Relaxed structures from a DFT study of these cases:
- an O vacancy with added N near the interface of amorphous SiO2 on amorphous InGaZnO4 (model 2)
- an O vacancy near the interface of amorphous SiO2 on amorphous InGaZnO4 (model 2)

They can include metastable forms and reference structures, such as a clean host or a free molecule. Learned potentials proposed many of the starting structures, and made any amorphous part.

A periodic cell (Ga20In20NO149Si35Zn20, charge +2, net moment 1 μB), relaxed in HSE06:
245
Lattice="11 0 0 0 11 0 0 0 26.7144" pbc="T T T"
O 3.48 9.011 0.013
O 1.689 6.848 0.084
Zn 8.928 1.251 0.216
O 6.981 1.382 0.251
Zn 10.871 3.365 0.592
O 7.194 3.869 0.595
O 6.981 6.933 0.752
O 6.761 9.442 0.93
Ga 2.792 10.449 1.035
O 9.518 10.596 0.993
O 4.141 0.657 1.249
N 10.602 7.952 1.243
Zn 5.934 0.17 1.334
Zn 0.357 6.1 1.372
Zn 2.972 7.656 1.423
Zn 2.902 2.105 1.609
O 9.568 2.445 1.779
O 4.202 6.206 1.751
O 1.54 0.592 1.99
O 0.964 4.278 1.965
O 9.138 5.445 1.989
Zn 10.503 0.745 2.398
O 10.334 8.497 2.438
In 8.28 9.466 2.431
In 5.966 6.632 2.57
O 3.22 9.331 2.584
In 8.017 3.523 2.663
O 1.632 6.88 2.859
O 3.325 3.224 3.058
In 2.926 5.224 3.118
O 6.286 10.504 3.346
O 6.63 2.231 3.506
O 7.602 7.717 3.507
O 8.88 0.011 3.604
O 6.953 5.17 3.696
Ga 8.835 6.108 3.706
Ga 4.528 9.998 3.679
In 0.28 3.53 3.774
Zn 1.854 0.356 3.922
Ga 0.649 7.99 3.942
Zn 4.757 2.362 4.007
O 0.301 1.548 4.183
O 3.757 0.529 4.427
O 9.389 4.166 4.366
Ga 7.297 0.789 4.474
O 4.393 6.12 4.469
O 0.728 9.742 4.622
O 10.253 6.887 4.663
O 1.583 4.618 5.143
O 4.845 8.836 5.102
Zn 10.113 0.176 5.169
Ga 5.828 5.087 5.283
Zn 6.844 8.441 5.321
O 4.643 3.607 5.62
Ga 3.675 7.473 5.584
O 1.791 7.62 5.601
O 8.624 1.364 5.728
O 8.204 9.537 6.118
O 6.112 0.92 6.183
Ga 2.858 3.689 6.185
O 6.538 6.681 6.215
In 0.316 6.138 6.325
In 9.11 3.24 6.411
O 7.135 4.196 6.371
In 4.095 0.411 6.543
O 2.518 1.886 6.513
Ga 1.138 9.457 6.488
O 0.122 0.018 6.876
O 9.566 5.231 7.127
O 3.955 6.775 7.229
O 2.825 9.822 7.158
Zn 7.806 0.377 7.322
Zn 6.194 2.714 7.275
Ga 7.798 5.771 7.258
Ga 0.933 1.523 7.481
O 10.936 3.048 7.46
O 10.914 8.382 7.508
Ga 9.072 8.865 7.574
O 2.851 4.226 7.93
O 8.024 2.285 8.149
Zn 5.644 7.091 8.135
O 0.99 6.072 8.342
O 8.333 7.34 8.251
Ga 2.874 6.026 8.5
O 4.406 0.637 8.622
O 8.38 10.121 8.785
Zn 3.292 2.589 8.906
Zn 10.986 4.435 8.868
O 5.407 3.081 9.002
O 6.867 5.558 8.96
O 5.506 8.764 8.981
In 3.626 9.684 9.14
O 1.651 1.487 9.171
Ga 0.595 7.906 9.313
O 2.511 7.804 9.579
Ga 8.643 6.267 9.811
Ga 8.516 2.689 9.853
O 4.165 5.872 9.857
Ga 5.558 4.632 9.973
O 9.303 4.453 10.128
O 0.429 9.641 10.105
Zn 9.749 10.61 10.105
O 9.909 1.551 10.205
O 10.254 7.143 10.287
In 6.971 9.039 10.381
In 5.215 1.389 10.458
Ga 0.633 1.992 10.586
O 0.93 3.844 10.837
O 3.714 2.812 10.851
O 3.465 10.555 11.037
O 7.28 2.172 11.136
Ga 3.644 7.117 11.236
O 7.797 7.188 11.163
O 6.032 10.692 11.329
O 8.641 9.784 11.577
Ga 2.631 3.943 11.717
O 5.935 4.787 11.752
In 1.552 10.144 11.759
O 5.251 7.926 11.903
Zn 10.47 4.705 11.986
O 0.917 1.137 12.152
O 2.939 5.696 12.276
In 9.604 7.996 12.278
O 2.652 8.287 12.333
In 7.519 0.421 12.542
Zn 6.902 3.431 12.717
In 6.645 6.461 12.794
In 4.329 9.679 12.809
O 10.72 6.351 12.857
Zn 1.387 7.101 13.27
O 0.278 9.089 13.321
O 6.142 1.895 13.529
O 2.505 3.457 13.47
O 10.296 3.467 13.619
O 8.069 4.765 13.556
O 8.115 7.615 13.829
O 2.418 10.51 13.807
O 8.953 0.719 13.867
In 0.896 2.121 13.96
O 5.606 10.532 14.163
In 3.404 5.103 14.321
O 5.232 6.238 14.417
Si 1.113 9.882 14.503
Si 9.145 4.107 14.605
Si 5.583 1.03 14.791
O 0.139 0.096 15.005
O 2.139 6.545 15.124
O 4.122 1.552 15.244
Si 9.496 10.986 15.165
O 8.954 9.493 15.345
O 8.277 3.031 15.445
Si 8.141 8.113 15.372
O 4.008 8.268 15.614
Si 5.267 7.252 15.72
O 1.625 2.485 15.779
O 9.859 5.012 15.757
O 6.578 8.149 15.812
O 1.424 8.953 15.774
O 6.572 1.165 16.073
Si 2.511 7.812 16.094
Si 3.15 2.431 16.171
O 3.852 4.005 16.176
O 9.159 0.787 16.511
Si 7.964 1.865 16.516
O 8.852 7.222 16.488
O 5.033 6.247 16.962
Si 9.418 5.843 17.081
Si 4.65 4.758 17.443
O 3.196 1.967 17.697
O 2.562 7.575 17.669
O 5.957 3.933 17.788
O 8.282 5.075 17.929
O 7.969 2.433 18.019
O 10.6 6.196 18.122
O 0.782 0.786 18.378
Si 7.408 3.855 18.504
O 3.691 4.796 18.709
Si 2.034 1.776 18.795
O 9.905 9.779 19.159
O 1.394 3.18 19.265
Si 2.6 7.913 19.253
Si 10.864 0.061 19.509
O 3.004 9.44 19.562
Si 10.863 6.544 19.69
O 1.157 7.491 19.816
O 2.89 1.081 19.978
O 3.683 7.017 20.029
O 7.327 3.891 20.104
Si 3.791 5.427 20.206
O 9.907 1.136 20.274
O 9.682 7.436 20.364
O 0.075 5.133 20.477
Si 9.274 8.996 20.471
O 0.931 10.531 20.618
Si 2.529 10.625 20.564
Si 1.218 3.993 20.651
O 7.666 9.059 20.735
O 5.197 5.17 20.89
O 2.595 4.755 21.044
Si 6.512 4.415 21.393
O 7.715 0.535 21.739
Si 9.338 0.587 21.694
O 9.736 9.97 21.739
O 0.93 2.883 21.792
O 5.547 9.872 21.959
Si 7.143 10.009 21.962
O 3.102 10.587 22.05
O 7.406 5.452 22.217
O 6.036 3.165 22.294
O 9.962 1.503 22.872
Si 4.444 10.553 22.913
Si 0.384 2.236 23.151
O 8.809 7.437 23.308
O 5.083 0.955 23.388
O 9.665 5.055 23.467
Si 8.286 5.912 23.474
O 7.596 9.669 23.497
Si 5.451 2.495 23.612
O 1.293 1.159 23.985
O 4.04 3.151 24.124
O 0.409 3.424 24.248
Si 8.743 8.777 24.192
O 4.044 9.754 24.245
O 1.001 5.978 24.411
Si 10.825 4.882 24.539
O 10.142 9.484 24.518
O 6.531 2.736 24.817
O 3.309 7.238 24.762
O 7.536 5.693 24.863
Si 4.078 8.56 25.296
Si 2.239 6.232 25.43
O 5.629 8.181 25.524
Si 1.2 1.186 25.605
Si 3.522 3.341 25.626
O 8.24 8.376 25.728
O 2.891 4.787 25.801
O 10.29 4.881 26.112
O 10.791 1.726 26.205
O 2.393 2.238 26.175
O 1.483 10.697 26.221
Si 6.353 2.788 26.427
In 10.724 9.461 26.425
Si 6.845 8.262 26.537
O 4.758 3.09 26.669
In 8.324 5.519 26.705

A periodic cell (Ga20In20NO149Si35Zn20, charge +2, net moment 1 μB), relaxed in HSE06:
245
Lattice="11 0 0 0 11 0 0 0 26.7144" pbc="T T T"
O 1.708 6.899 0.038
O 6.963 1.404 0.227
Zn 8.906 1.293 0.25
Zn 10.856 3.353 0.613
O 7.198 3.89 0.601
O 7.032 6.978 0.765
O 6.666 9.485 0.85
Ga 2.771 10.454 1.018
O 9.511 10.615 1.005
N 10.446 7.821 1.084
O 4.092 0.686 1.226
Zn 5.876 0.225 1.283
Zn 0.429 6.074 1.27
Zn 3.013 7.672 1.384
Zn 2.858 2.12 1.616
O 4.171 6.188 1.73
O 9.548 2.466 1.799
O 1.519 0.58 1.983
O 0.974 4.282 1.966
O 9.102 5.43 2.038
O 9.836 8.172 2.223
Zn 10.483 0.764 2.422
In 8.126 9.582 2.369
In 5.963 6.538 2.521
O 3.217 9.33 2.574
In 8.061 3.592 2.824
O 1.628 6.91 2.795
O 3.291 3.207 3.089
In 2.924 5.22 3.124
Ga 9.076 6.692 3.343
O 6.274 10.507 3.309
O 6.65 2.189 3.515
O 7.517 7.755 3.493
O 6.694 5.01 3.622
O 8.882 10.99 3.619
Ga 4.531 9.981 3.678
In 0.307 3.49 3.785
Zn 1.886 0.36 3.914
Zn 4.785 2.379 3.987
Ga 0.9 7.975 4.056
O 0.326 1.498 4.19
O 3.774 0.516 4.427
O 9.448 3.954 4.449
Ga 7.301 0.778 4.508
O 4.326 6.102 4.502
O 10.373 6.98 4.617
O 0.796 9.723 4.629
O 4.853 8.838 5.114
Zn 10.116 0.165 5.178
O 1.578 4.617 5.153
Ga 5.804 5.046 5.263
Zn 6.832 8.405 5.35
O 4.632 3.568 5.642
Ga 3.735 7.456 5.641
O 1.851 7.58 5.663
O 8.621 1.294 5.782
O 8.208 9.487 6.114
O 6.114 0.89 6.202
Ga 2.856 3.677 6.193
O 6.508 6.645 6.207
In 0.301 6.094 6.327
In 9.121 3.199 6.421
O 7.136 4.166 6.359
In 4.094 0.412 6.547
O 2.507 1.874 6.519
Ga 1.139 9.475 6.534
O 0.123 0.017 6.884
O 9.569 5.223 7.124
Ga 7.792 5.74 7.222
O 2.833 9.816 7.175
Zn 6.196 2.706 7.283
O 3.983 6.785 7.291
Zn 7.793 0.353 7.356
Ga 0.936 1.519 7.504
O 10.935 3.037 7.503
O 10.918 8.372 7.51
Ga 9.068 8.837 7.578
O 2.847 4.218 7.938
O 8.018 2.274 8.168
Zn 5.685 7.069 8.171
O 8.314 7.312 8.235
O 0.994 6.067 8.348
Ga 2.878 6.014 8.521
O 4.41 0.624 8.63
O 8.385 10.095 8.793
Zn 3.296 2.584 8.919
Zn 10.996 4.431 8.895
O 5.401 3.066 9.011
O 6.872 5.527 8.959
O 5.52 8.754 8.994
O 1.661 1.469 9.189
In 3.641 9.669 9.152
Ga 0.599 7.89 9.32
O 2.514 7.793 9.6
Ga 8.632 6.248 9.8
Ga 8.522 2.68 9.865
O 4.158 5.846 9.886
Ga 5.559 4.614 9.985
O 9.306 4.443 10.142
O 0.432 9.626 10.112
Zn 9.753 10.597 10.11
O 9.913 1.537 10.216
O 10.241 7.136 10.276
In 6.972 9.031 10.404
In 5.214 1.377 10.467
Ga 0.637 1.983 10.598
O 0.934 3.835 10.847
O 3.717 2.804 10.865
O 3.473 10.545 11.047
O 7.284 2.164 11.146
O 7.797 7.174 11.162
Ga 3.646 7.109 11.253
O 6.036 10.687 11.344
O 8.645 9.777 11.586
Ga 2.635 3.938 11.729
O 5.942 4.777 11.762
In 1.558 10.136 11.764
O 5.256 7.92 11.913
Zn 10.465 4.695 11.994
O 0.922 1.128 12.164
O 2.935 5.691 12.293
In 9.608 7.986 12.272
O 2.659 8.283 12.351
In 7.527 0.419 12.55
Zn 6.91 3.423 12.727
In 6.652 6.452 12.799
In 4.332 9.673 12.825
O 10.729 6.347 12.85
Zn 1.39 7.094 13.283
O 0.28 9.085 13.326
O 6.149 1.89 13.542
O 2.514 3.448 13.481
O 10.306 3.458 13.63
O 8.081 4.758 13.561
O 8.123 7.61 13.829
O 2.421 10.509 13.815
O 8.957 0.722 13.878
In 0.908 2.112 13.973
O 5.614 10.526 14.177
In 3.408 5.098 14.332
O 5.238 6.233 14.421
Si 1.115 9.878 14.507
Si 9.155 4.102 14.613
Si 5.592 1.024 14.802
O 0.143 0.093 15.012
O 2.144 6.54 15.138
Si 9.5 10.987 15.173
O 4.13 1.546 15.255
O 8.957 9.494 15.349
Si 8.147 8.112 15.371
O 8.284 3.032 15.459
O 4.013 8.266 15.61
Si 5.273 7.252 15.72
O 1.637 2.482 15.792
O 9.87 5.011 15.76
O 6.584 8.149 15.809
O 1.427 8.949 15.778
O 6.579 1.163 16.085
Si 2.517 7.812 16.098
Si 3.164 2.43 16.18
O 3.868 4.004 16.181
O 9.165 0.786 16.522
Si 7.97 1.865 16.528
O 8.856 7.221 16.488
O 5.043 6.25 16.965
Si 9.428 5.845 17.081
Si 4.658 4.763 17.45
O 3.217 1.977 17.709
O 2.576 7.589 17.675
O 5.962 3.942 17.813
O 8.295 5.075 17.933
O 7.972 2.435 18.031
O 10.611 6.202 18.12
O 0.805 0.792 18.375
Si 7.419 3.861 18.516
O 3.686 4.812 18.706
Si 2.05 1.786 18.802
O 9.924 9.788 19.145
O 1.403 3.189 19.269
Si 2.606 7.928 19.259
Si 10.88 0.071 19.5
O 3.011 9.454 19.573
Si 10.87 6.555 19.688
O 1.161 7.507 19.816
O 2.9 1.094 19.991
O 3.685 7.031 20.038
O 7.35 3.907 20.117
Si 3.796 5.44 20.204
O 9.921 1.149 20.257
O 9.685 7.447 20.355
O 0.086 5.147 20.478
Si 9.279 9.009 20.451
O 0.936 10.544 20.622
Si 2.534 10.638 20.575
Si 1.228 4.004 20.653
O 7.669 9.079 20.698
O 5.21 5.186 20.871
O 2.605 4.764 21.048
Si 6.518 4.436 21.394
O 7.719 0.557 21.702
Si 9.341 0.603 21.672
O 9.733 9.984 21.723
O 0.935 2.897 21.796
O 5.545 9.911 21.91
Si 7.142 10.034 21.92
O 3.099 10.6 22.066
O 7.396 5.48 22.23
O 6.03 3.191 22.293
O 9.959 1.516 22.856
Si 4.462 10.578 22.898
Si 0.38 2.244 23.147
O 8.819 7.458 23.304
O 5.1 0.977 23.377
O 9.643 5.059 23.486
Si 8.28 5.941 23.483
O 7.585 9.686 23.455
Si 5.449 2.52 23.613
O 1.283 1.167 23.986
O 4.027 3.155 24.122
O 0.395 3.428 24.249
Si 8.735 8.812 24.168
O 4.106 9.769 24.236
O 0.982 5.987 24.394
Si 10.814 4.885 24.543
O 10.131 9.519 24.505
O 3.281 7.27 24.7
O 6.523 2.783 24.815
O 7.536 5.746 24.879
Si 4.081 8.561 25.267
Si 2.236 6.253 25.386
O 5.605 8.092 25.508
Si 1.186 1.197 25.605
Si 3.513 3.357 25.624
O 8.213 8.44 25.702
O 2.884 4.812 25.778
O 10.304 4.887 26.128
O 10.777 1.732 26.21
O 2.375 2.259 26.173
O 1.462 10.7 26.214
Si 6.351 2.83 26.43
In 10.689 9.485 26.421
Si 6.824 8.27 26.504
O 4.748 3.118 26.668
In 8.329 5.51 26.712
O 3.493 9.032 26.699

A periodic cell (Ga20In20NO149Si35Zn20, charge +1), relaxed in HSE06:
245
Lattice="11 0 0 0 11 0 0 0 26.7144" pbc="T T T"
O 4.679 3.206 0.012
O 1.378 7.163 0.027
O 3.5 9.022 0.112
Zn 8.896 1.276 0.21
O 6.921 1.399 0.221
Zn 10.814 3.398 0.614
O 7.155 3.877 0.588
O 6.853 6.898 0.694
O 6.745 9.467 0.826
O 9.577 10.601 0.852
Ga 2.773 10.481 1.124
O 4.154 0.661 1.277
Zn 5.955 0.193 1.381
Zn 0.329 6.214 1.45
Zn 2.982 7.689 1.492
Zn 2.948 2.139 1.613
O 4.151 6.192 1.705
N 10.097 7.959 1.743
O 9.529 2.433 1.776
O 1.568 0.675 2.035
O 0.91 4.347 1.95
O 9.023 5.419 1.964
O 0.156 8.905 2.231
In 8.367 9.433 2.191
Zn 10.533 0.723 2.362
In 5.952 6.508 2.527
O 3.179 9.348 2.679
In 8.046 3.595 2.782
O 1.708 6.844 2.836
O 3.312 3.203 3.118
In 2.953 5.203 3.135
Ga 9.207 6.814 3.146
O 6.301 10.44 3.319
O 6.675 2.121 3.443
O 7.551 7.721 3.409
O 8.948 10.882 3.518
O 6.577 4.902 3.578
Ga 4.545 10.005 3.72
In 0.293 3.52 3.754
Ga 0.924 8.196 3.857
Zn 1.914 0.493 3.982
Zn 4.842 2.383 4.002
O 0.302 1.553 4.207
O 3.817 0.56 4.447
Ga 7.375 0.693 4.373
O 9.424 3.973 4.402
O 4.351 6.131 4.491
O 10.415 7.122 4.501
O 0.871 9.875 4.711
Zn 10.164 0.136 5.134
O 1.58 4.628 5.144
O 4.873 8.856 5.147
Zn 6.871 8.403 5.232
Ga 5.796 5.05 5.255
Ga 3.715 7.483 5.609
O 1.857 7.675 5.574
O 8.622 1.251 5.681
O 4.629 3.573 5.657
O 8.204 9.491 6.078
O 6.106 0.911 6.222
Ga 2.836 3.664 6.179
In 0.326 6.218 6.194
O 6.54 6.658 6.166
In 9.111 3.173 6.332
O 7.152 4.175 6.341
O 2.48 1.858 6.504
Ga 1.157 9.501 6.537
In 4.106 0.421 6.562
O 0.065 0.001 6.954
O 9.62 5.252 7.037
Ga 7.836 5.754 7.165
O 2.839 9.838 7.207
Zn 7.773 0.334 7.27
Zn 6.195 2.705 7.251
O 3.977 6.774 7.255
Ga 0.908 1.509 7.497
O 10.889 3.01 7.46
O 10.924 8.364 7.474
Ga 9.085 8.849 7.526
O 2.844 4.193 7.93
O 8.034 2.256 8.108
Zn 5.706 7.104 8.064
O 8.339 7.321 8.197
O 1.003 6.088 8.268
Ga 2.881 5.992 8.486
O 4.394 0.643 8.653
Zn 10.891 4.505 8.707
O 8.38 10.092 8.754
Zn 3.29 2.566 8.914
O 6.879 5.556 8.916
O 5.433 3.079 9.001
O 5.517 8.745 8.971
O 1.642 1.476 9.181
In 3.644 9.667 9.154
Ga 0.599 7.86 9.277
O 2.514 7.776 9.594
Ga 8.527 2.678 9.802
Ga 8.614 6.258 9.768
Ga 5.574 4.644 9.941
O 4.131 5.815 9.878
Zn 9.776 10.603 10.037
O 9.303 4.447 10.074
O 0.427 9.598 10.079
O 9.904 1.537 10.203
O 10.247 7.107 10.255
In 7.011 9.065 10.32
In 5.253 1.404 10.443
Ga 0.622 2.003 10.581
O 3.722 2.779 10.856
O 0.938 3.827 10.883
O 3.456 10.517 11.048
O 7.308 2.171 11.121
O 7.787 7.199 11.129
Ga 3.614 7.095 11.224
O 6.048 10.685 11.302
O 8.667 9.788 11.54
Ga 2.641 3.916 11.714
O 5.966 4.78 11.725
In 1.535 10.122 11.738
O 5.216 7.896 11.909
Zn 10.481 4.698 11.953
O 0.893 1.111 12.141
In 9.599 7.986 12.236
O 2.92 5.674 12.285
O 2.622 8.261 12.34
In 7.548 0.421 12.494
Zn 6.909 3.421 12.706
O 10.69 6.337 12.848
In 6.632 6.465 12.762
In 4.311 9.649 12.802
Zn 1.371 7.058 13.246
O 0.248 9.084 13.297
O 6.141 1.873 13.509
O 2.535 3.414 13.472
O 10.299 3.457 13.623
O 8.06 4.747 13.578
O 8.105 7.606 13.807
O 2.397 10.495 13.801
O 8.922 0.672 13.886
In 0.9 2.101 13.938
O 5.57 10.509 14.157
In 3.406 5.076 14.306
O 5.232 6.206 14.407
Si 1.091 9.859 14.481
Si 9.144 4.084 14.611
Si 5.573 1.009 14.767
O 0.125 0.067 15.011
O 2.119 6.5 15.107
O 4.12 1.542 15.248
Si 9.486 10.943 15.174
O 8.284 2.994 15.447
Si 8.123 8.08 15.357
O 8.967 9.441 15.37
O 3.986 8.229 15.596
Si 5.256 7.227 15.701
O 1.4 8.913 15.743
O 1.608 2.452 15.77
O 9.845 4.973 15.789
O 6.555 8.142 15.783
O 6.562 1.134 16.052
Si 2.486 7.774 16.061
Si 3.133 2.41 16.165
O 3.829 3.988 16.174
O 9.141 0.742 16.522
Si 7.952 1.825 16.505
O 8.781 7.16 16.486
O 5.04 6.224 16.951
Si 9.373 5.803 17.103
Si 4.631 4.742 17.432
O 2.527 7.53 17.636
O 3.166 1.956 17.698
O 5.92 3.895 17.792
O 7.934 2.382 18.014
O 8.252 5.02 17.962
O 10.532 6.191 18.16
O 0.753 0.791 18.42
Si 7.367 3.795 18.514
O 3.659 4.808 18.689
Si 2.02 1.77 18.815
Si 2.567 7.912 19.207
O 9.863 9.796 19.244
O 1.398 3.179 19.297
O 2.98 9.446 19.469
Si 10.854 0.062 19.566
Si 10.839 6.548 19.718
O 1.129 7.507 19.79
O 2.89 1.068 19.988
O 3.651 7.039 20.004
O 7.262 3.788 20.114
Si 3.783 5.452 20.178
O 9.934 1.149 20.359
O 9.683 7.447 20.429
O 0.094 5.141 20.505
Si 2.546 10.592 20.536
Si 9.281 9.008 20.579
O 0.95 10.503 20.63
Si 1.237 3.997 20.682
O 5.22 5.234 20.808
O 7.688 9.081 20.92
O 2.618 4.766 21.048
Si 6.468 4.413 21.374
Si 9.396 0.603 21.793
O 0.982 2.884 21.829
O 9.804 9.987 21.823
O 7.777 0.561 21.893
O 3.167 10.457 21.992
O 7.424 5.435 22.142
Si 7.235 10.036 22.179
O 5.882 3.256 22.327
O 5.645 9.92 22.269
O 10.039 1.519 22.954
Si 4.393 10.608 23.003
Si 0.461 2.258 23.215
O 8.799 7.39 23.308
O 4.815 1.11 23.385
O 9.637 4.988 23.441
Si 8.266 5.864 23.437
Si 5.272 2.621 23.657
O 7.818 9.71 23.668
O 1.358 1.182 24.058
O 3.918 3.372 24.208
O 0.485 3.481 24.265
Si 8.862 8.653 24.308
O 0.91 6.046 24.399
O 3.928 9.868 24.352
Si 10.787 4.891 24.537
O 10.325 9.137 24.723
O 6.382 2.765 24.835
O 7.471 5.619 24.791
O 3.194 7.329 24.834
O 5.582 8.221 25.447
Si 4.022 8.626 25.351
Si 2.064 6.378 25.479
Si 1.197 1.194 25.685
Si 3.41 3.506 25.727
O 8.223 8.203 25.762
O 2.707 4.94 25.971
O 10.229 4.895 26.09
O 10.778 1.774 26.197
O 2.351 2.319 26.246
O 1.492 10.71 26.31
Si 6.273 2.821 26.457
Si 6.782 8.239 26.495
In 8.244 5.506 26.652
In 10.879 9.222 26.662

A periodic cell (Ga20In20NO149Si35Zn20, charge +1), relaxed in HSE06:
245
Lattice="11 0 0 0 11 0 0 0 26.7144" pbc="T T T"
O 1.825 6.9 0.041
In 8.581 5.826 0.102
Zn 8.989 1.264 0.244
O 7.064 1.544 0.279
Zn 10.877 3.382 0.614
O 7.26 4.077 0.582
O 7.027 7.12 0.757
O 6.693 9.627 0.808
N 10.155 7.521 0.852
Ga 2.797 10.466 0.997
O 9.583 10.566 0.979
O 4.135 0.687 1.245
Zn 0.513 6.173 1.274
Zn 5.958 0.373 1.356
Zn 3.085 7.692 1.402
Zn 2.891 2.111 1.63
O 9.621 2.467 1.846
O 4.181 6.19 1.811
O 1.552 0.597 1.98
O 0.977 4.34 1.991
O 8.96 5.381 2.187
O 9.81 8.07 2.192
In 8.171 9.492 2.32
Zn 10.52 0.709 2.394
In 6.06 6.402 2.421
O 3.213 9.342 2.55
In 8.011 3.556 2.788
O 1.642 6.944 2.815
O 3.304 3.196 3.104
In 2.886 5.204 3.137
O 6.292 10.416 3.35
O 6.643 2.066 3.418
Ga 9.085 6.733 3.361
O 7.462 7.686 3.524
O 6.496 4.842 3.614
O 8.899 10.917 3.59
In 0.208 3.464 3.727
Ga 4.528 9.949 3.669
Zn 1.897 0.368 3.909
Zn 4.81 2.365 3.974
Ga 0.842 7.988 4.041
O 0.328 1.484 4.188
O 3.777 0.49 4.424
Ga 7.31 0.691 4.469
O 9.376 3.884 4.475
O 0.78 9.732 4.628
O 4.161 5.971 4.667
O 10.346 6.995 4.666
Zn 10.126 0.165 5.148
O 4.79 8.79 5.108
O 1.5 4.562 5.157
Ga 5.72 5.003 5.286
Zn 6.771 8.368 5.309
O 4.618 3.46 5.685
Ga 3.665 7.434 5.672
O 1.785 7.588 5.685
O 8.591 1.235 5.763
O 8.123 9.451 6.136
O 6.086 0.858 6.205
Ga 2.818 3.642 6.155
O 6.456 6.609 6.218
In 0.287 6.044 6.311
In 9.075 3.147 6.421
O 7.096 4.141 6.37
In 4.065 0.399 6.537
O 2.466 1.847 6.529
Ga 1.105 9.45 6.532
O 0.083 10.993 6.894
O 9.544 5.194 7.145
Ga 7.76 5.706 7.215
O 2.791 9.819 7.188
Zn 7.735 0.298 7.325
Zn 6.14 2.67 7.271
O 3.93 6.881 7.368
Ga 0.901 1.492 7.51
O 10.877 2.995 7.532
O 10.88 8.375 7.544
Ga 9.032 8.814 7.571
O 2.84 4.214 7.898
Zn 5.69 7.095 8.136
O 7.98 2.234 8.161
O 8.274 7.289 8.229
O 0.968 6.056 8.351
Ga 2.85 5.989 8.525
O 4.38 0.612 8.63
O 8.357 10.072 8.803
Zn 3.264 2.586 8.903
Zn 10.914 4.441 8.858
O 5.377 3.053 9.022
O 6.83 5.523 8.971
O 5.499 8.752 9.014
In 3.613 9.651 9.142
O 1.633 1.464 9.198
Ga 0.566 7.875 9.326
O 2.477 7.792 9.647
Ga 8.492 2.666 9.846
Ga 8.585 6.239 9.798
O 4.078 5.792 9.927
Ga 5.52 4.609 9.987
O 9.266 4.434 10.144
O 0.396 9.603 10.149
Zn 9.741 10.598 10.088
O 9.885 1.535 10.238
O 10.207 7.11 10.28
In 6.968 9.05 10.391
In 5.172 1.363 10.461
Ga 0.612 1.995 10.6
O 3.677 2.795 10.863
O 0.912 3.842 10.865
O 3.458 10.543 11.045
O 7.263 2.166 11.143
O 7.772 7.186 11.162
Ga 3.598 7.117 11.255
O 6.022 10.689 11.361
O 8.637 9.786 11.589
Ga 2.618 3.954 11.726
O 5.913 4.779 11.77
In 1.545 10.143 11.773
O 5.22 7.91 11.919
Zn 10.452 4.71 11.986
O 0.903 1.134 12.167
O 2.89 5.709 12.317
In 9.594 7.991 12.261
O 2.641 8.3 12.384
In 7.541 0.442 12.525
Zn 6.898 3.429 12.716
In 6.626 6.463 12.792
In 4.328 9.681 12.82
O 10.708 6.356 12.863
Zn 1.366 7.11 13.304
O 0.263 9.091 13.352
O 6.167 1.885 13.545
O 2.522 3.455 13.484
O 10.301 3.463 13.633
O 8.07 4.759 13.564
O 8.108 7.614 13.829
O 2.402 10.535 13.825
O 8.945 0.733 13.886
In 0.911 2.122 13.97
O 5.582 10.527 14.2
In 3.396 5.118 14.332
O 5.233 6.24 14.433
Si 1.105 9.893 14.52
Si 9.149 4.106 14.612
Si 5.59 1.03 14.802
O 0.131 0.104 15.031
O 4.13 1.581 15.23
O 2.135 6.554 15.162
Si 9.487 10.997 15.18
Si 8.146 8.116 15.37
O 8.943 9.504 15.351
O 8.281 3.044 15.473
O 4.014 8.275 15.621
Si 5.273 7.261 15.729
O 1.639 2.507 15.791
O 9.871 5.017 15.756
O 6.588 8.15 15.825
O 1.432 8.97 15.795
O 6.564 1.181 16.097
Si 2.519 7.829 16.113
Si 3.17 2.458 16.163
O 3.875 4.03 16.185
O 9.146 0.792 16.532
Si 7.958 1.879 16.541
O 8.873 7.231 16.484
O 5.047 6.266 16.981
Si 9.442 5.853 17.079
Si 4.668 4.777 17.459
O 3.246 1.996 17.687
O 2.59 7.609 17.692
O 5.977 3.963 17.824
O 8.311 5.089 17.936
O 7.97 2.45 18.045
O 10.632 6.205 18.114
O 0.85 0.79 18.347
Si 7.432 3.883 18.535
O 3.708 4.816 18.724
Si 2.082 1.796 18.78
O 9.98 9.785 19.116
O 1.43 3.193 19.255
Si 2.629 7.932 19.279
Si 10.925 0.074 19.477
O 3.047 9.452 19.601
Si 10.892 6.551 19.686
O 1.182 7.503 19.827
O 2.948 1.105 19.954
O 7.376 3.952 20.135
O 3.706 7.028 20.053
O 9.964 1.163 20.211
Si 3.82 5.438 20.226
O 9.702 7.452 20.334
Si 9.307 9.019 20.419
O 0.11 5.138 20.468
O 7.695 9.106 20.641
O 0.979 10.57 20.611
Si 2.578 10.666 20.573
Si 1.251 3.991 20.651
O 5.232 5.192 20.902
O 2.623 4.757 21.055
Si 6.542 4.44 21.435
O 7.747 0.593 21.602
Si 9.369 0.623 21.624
O 9.761 10.004 21.677
O 0.973 2.86 21.772
O 5.569 9.941 21.868
Si 7.167 10.076 21.856
O 3.148 10.688 22.058
O 6.048 3.164 22.284
O 7.395 5.452 22.326
O 9.982 1.518 22.82
Si 4.51 10.602 22.893
Si 0.411 2.226 23.14
O 8.783 7.505 23.264
O 5.207 0.956 23.421
O 7.638 9.773 23.384
O 9.716 5.132 23.464
Si 8.326 5.972 23.536
Si 5.515 2.515 23.64
O 1.289 1.146 23.996
O 4.074 3.114 24.132
Si 8.751 8.868 24.122
O 0.427 3.432 24.202
O 4.097 9.765 24.191
O 1.046 5.983 24.396
Si 10.867 4.888 24.534
O 10.177 9.5 24.483
O 3.333 7.258 24.674
O 6.593 2.846 24.817
O 7.691 5.807 24.979
Si 4.091 8.573 25.244
Si 2.305 6.237 25.383
O 5.621 8.142 25.473
Si 1.204 1.158 25.623
Si 3.567 3.328 25.638
O 8.169 8.58 25.637
O 2.935 4.785 25.764
O 10.383 4.855 26.109
O 10.817 1.755 26.213
O 2.427 2.221 26.17
O 1.45 10.661 26.235
Si 6.455 2.968 26.442
In 10.664 9.274 26.43
Si 6.817 8.395 26.48
O 4.822 3.147 26.669
O 3.524 9.046 26.678
